Relaxed point defects in SCa5Te4 (R-3m)

Each is one defect in a periodic cell, named by the atoms that it adds and removes. Nearby atoms may have rearranged, and its site needn't be the most stable one. Unless it was free, the lattice is the bulk crystal's, which may come from another functional.

One S vacancy (Ca35S6Te28), relaxed in r2SCAN+rVV10:
69
Lattice="8.7763 7.6005 0 -19.7466 -3.8002 0 0 -2.5335 17.9825" pbc="T T T"
S -13.182 -0.022 0
S -8.765 -0.027 0
S -4.416 0.004 0
S -6.554 3.796 0
S -2.205 3.827 0
S 2.212 3.822 0
Ca -17.494 -2.501 1.534
Ca -13.165 -2.533 1.525
Ca -10.971 1.2 1.534
Ca -6.59 1.262 1.531
Ca -2.251 1.301 1.534
Ca 0.008 5.063 1.531
Ca 4.387 5.075 1.531
Te -15.348 -1.258 3.411
Te -10.968 -1.281 3.411
Te -6.582 -1.267 3.407
Te -8.787 2.538 3.381
Te -4.401 2.538 3.411
Te 0.001 2.522 3.381
Te 6.592 6.34 3.381
Ca -13.159 0.009 5.266
Ca -8.774 0.006 5.261
Ca -4.384 -0.005 5.261
Ca 0 0 5.255
Ca -6.593 3.8 5.266
Ca -2.189 3.791 5.266
Ca 2.187 3.799 5.261
Te -13.165 -2.533 7.124
Te -8.777 -2.532 7.126
Te -10.968 1.27 7.128
Te -6.58 1.266 7.127
Te -2.192 1.264 7.128
Te 2.191 1.267 7.127
Te 4.387 5.066 7.126
Ca -10.971 -1.268 8.989
Ca -6.583 -1.268 8.992
Ca -2.196 -1.268 8.991
Ca -8.775 2.535 8.991
Ca -4.387 2.535 8.99
Ca 0.001 2.535 8.993
Ca 4.388 2.533 8.991
Te -15.357 -3.799 10.856
Te -13.161 -0.001 10.855
Te -8.778 0.003 10.855
Te -4.39 0.001 10.856
Te -0.002 -0.003 10.855
Te -2.193 3.799 10.856
Te 2.195 3.8 10.858
Ca -13.158 -2.532 12.722
Ca -8.781 -2.524 12.716
Ca -4.377 -2.533 12.716
Ca -10.97 1.267 12.728
Ca -6.586 1.272 12.721
Ca -2.197 1.261 12.721
Ca 2.189 1.257 12.716
Te -17.562 -5.073 14.602
Te -10.971 -1.255 14.601
Te -6.569 -1.272 14.572
Te -2.184 -1.271 14.601
Te -4.388 2.534 14.576
Te -0.002 2.548 14.572
Te 4.377 2.525 14.572
Ca -8.719 -0.034 16.449
Ca 0.001 0.067 16.448
Ca 6.524 3.768 16.449
Ca -15.358 -3.809 16.452
Ca -10.978 -3.796 16.452
Ca -4.381 0.005 16.452
Ca 2.194 3.8 16.458
